Ta4Zr (I4/m)

This crystal was modelled from Ta4Nb (I4/m; itself a constructed crystal) by replacing Nb by Zr.

Method
VASP relaxed the cell in r2SCAN, with PBE PAW potentials (Zr_sv, Ta_pv), a 500 eV cutoff, Gaussian smearing of 0.1 eV. That geometry also served for LDA (Quantum ESPRESSO). A copy was also relaxed with PBEsol (VASP) and the machine-learned potential PET-OMat-S.

Computing times, on virtual CPUs of a shared Intel Xeon server
Method | k-points | One run
r2SCAN (VASP) | 11×11×11 | not given
r2SCAN (GPAW) | 11×11×11 | 5.6 min on 8 CPUs
PBEsol (VASP) | 11×11×11 | not given
LDA (Quantum ESPRESSO) | 11×11×11 | not given
LAK (VASP) | 11×11×11 | not given
PET-OMat-S | n/a | under 1 s on 1 CPU
One run is the wall time to compute the 5-atom cell from scratch, at fixed geometry with those k-points, plus any analysis of its bands, orbitals and charges, which differs between methods.

The density of states is a broadened average over interpolated bands, and can be 20% or more from the value at the Fermi level itself.

Structure
data_Ta4Zr
_symmetry_space_group_name_H-M 'I4/m'
_symmetry_Int_Tables_number 87
_cell_length_a 7.555
_cell_length_b 7.555
_cell_length_c 3.335
_cell_angle_alpha 90
_cell_angle_beta 90
_cell_angle_gamma 90
loop_
_atom_site_label
_atom_site_fract_x
_atom_site_fract_y
_atom_site_fract_z
Zr1 0 0 0
Ta1 0.1868 0.392 0

Properties
Property | r2SCAN | PBEsol | PET-OMat-S | LDA
Formation energy (eV/atom) | 0.085 | 0.075 | 0.072 | n/a
Volume per atom (Å³) | 19.04 | 18.50 | 19.16 | n/a
Bulk modulus (GPa) | n/a | n/a | 151 | n/a
Density of states at E_F (states/eV per atom) | 1.32 | 1.44 | n/a | 1.45

It has no band gap in r2SCAN, and the states at the Fermi level are mainly Ta d.

Stability
At 0 K, PET-OMat-S finds no imaginary vibration in a supercell of 40 atoms. In r2SCAN it is unstable against its elements.